Relaxed crystal structures

Ca2CrWO6 (P21/c), relaxed in r2SCAN+U:
{"group": "P2_1/c", "cell": {"a": 5.394, "b": 5.559, "c": 9.309, "beta": 125.55}, "sites": [["Ca", "4e", 0.2336, 0.0489, 0.7495], ["Cr", "2a", 0, 0, 0], ["W", "2d", 0.5, 0, 0.5], ["O", "4e", 0.1597, 0.208, 0.4565], ["O", "4e", 0.2488, 0.7062, 0.4551], ["O", "4e", 0.3403, 0.0216, 0.2551]]}

Ca2CrOsO6 (P21/c), relaxed in r2SCAN+U:
{"group": "P2_1/c", "cell": {"a": 5.35, "b": 5.469, "c": 9.31, "beta": 124.99}, "sites": [["Ca", "4e", 0.238, 0.0498, 0.7492], ["Cr", "2a", 0, 0, 0], ["Os", "2d", 0.5, 0, 0.5], ["O", "4e", 0.1616, 0.2052, 0.4568], ["O", "4e", 0.2528, 0.7075, 0.4557], ["O", "4e", 0.3352, 0.0217, 0.2506]]}

Sr2CrOsO6 (R-3), relaxed in r2SCAN+U:
{"group": "R-3", "cell": {"a": 5.535, "c": 13.459}, "sites": [["Sr", "6c", 0, 0, 0.2499], ["Cr", "3a", 0, 0, 0], ["Os", "3b", 0, 0, 0.5], ["O", "18f", 0.3324, 0.2001, 0.4169]]}

Sr2CrRuO6 (R-3), relaxed in r2SCAN+U:
{"group": "R-3", "cell": {"a": 5.511, "c": 13.424}, "sites": [["Sr", "6c", 0, 0, 0.2499], ["Cr", "3a", 0, 0, 0], ["Ru", "3b", 0, 0, 0.5], ["O", "18f", 0.3321, 0.1962, 0.4169]]}

Ba2CrOsO6 (P63mc), relaxed in r2SCAN+U:
{"group": "P6_3mc", "cell": {"a": 5.739, "c": 9.477}, "sites": [["Ba", "2a", 0, 0, 0], ["Ba", "2b", "1/3", "2/3", 0.2416], ["Cr", "2b", "1/3", "2/3", 0.6016], ["Os", "2b", "1/3", "2/3", 0.8753], ["O", "6c", 0.4986, 0.5014, 0.9898], ["O", "6c", 0.1824, 0.8176, 0.74]]}

Ba2CrOsO6 (P-6m2), relaxed in r2SCAN+U:
{"group": "P-6m2", "cell": {"a": 5.739, "c": 9.481}, "sites": [["Ba", "2g", 0, 0, 0.222], ["Ba", "1c", "1/3", "2/3", 0], ["Ba", "1f", "2/3", "1/3", 0.5], ["Cr", "2i", "2/3", "1/3", 0.133], ["Os", "2h", "1/3", "2/3", 0.3638], ["O", "6n", 0.497, 0.503, 0.2518], ["O", "3j", 0.8165, 0.1835, 0], ["O", "3k", 0.1786, 0.8214, 0.5]]}

Ba2CrRuO6 (P63mc), relaxed in r2SCAN+U:
{"group": "P6_3mc", "cell": {"a": 5.724, "c": 9.433}, "sites": [["Ba", "2a", 0, 0, 0], ["Ba", "2b", "1/3", "2/3", 0.247], ["Cr", "2b", "1/3", "2/3", 0.6079], ["Ru", "2b", "1/3", "2/3", 0.8825], ["O", "6c", 0.4991, 0.5009, 0.9962], ["O", "6c", 0.1832, 0.8168, 0.7465]]}

Ba2CrOsO6 (Fm-3m), relaxed in r2SCAN+U:
{"group": "Fm-3m", "cell": {"a": 7.983}, "sites": [["Ba", "8c", 0.25, 0.25, 0.25], ["Cr", "4a", 0, 0, 0], ["Os", "4b", 0.5, 0.5, 0.5], ["O", "24e", 0.252, 0, 0]]}

Sr2CrRuO6 (Cmc21), relaxed in r2SCAN+U:
{"group": "Cmc2_1", "cell": {"a": 5.534, "b": 9.639, "c": 9.298}, "sites": [["Sr", "4a", 0, 0.0178, 0], ["Sr", "4a", 0, 0.3262, 0.2425], ["Cr", "4a", 0, 0.3154, 0.6063], ["Ru", "4a", 0, 0.3532, 0.8782], ["O", "4a", 0, 0.1802, 0.7696], ["O", "4a", 0, 0.4642, 0.468], ["O", "8b", 0.2348, 0.4109, 0.7305], ["O", "8b", 0.2497, 0.2872, 0.0076]]}

Ba2CrRuO6 (P63mc), relaxed in PBE+U:
{"group": "P6_3mc", "cell": {"a": 5.766, "c": 9.526}, "sites": [["Ba", "2a", 0, 0, 0], ["Ba", "2b", "1/3", "2/3", 0.248], ["Cr", "2b", "1/3", "2/3", 0.6094], ["Ru", "2b", "1/3", "2/3", 0.8837], ["O", "6c", 0.4988, 0.5012, 0.9972], ["O", "6c", 0.1832, 0.8168, 0.7477]]}

Sr2CrRuO6 (R-3), relaxed in PBE+U:
{"group": "R-3", "cell": {"a": 5.566, "c": 13.508}, "sites": [["Sr", "6c", 0, 0, 0.2499], ["Cr", "3a", 0, 0, 0], ["Ru", "3b", 0, 0, 0.5], ["O", "18f", 0.3316, 0.2049, 0.417]]}
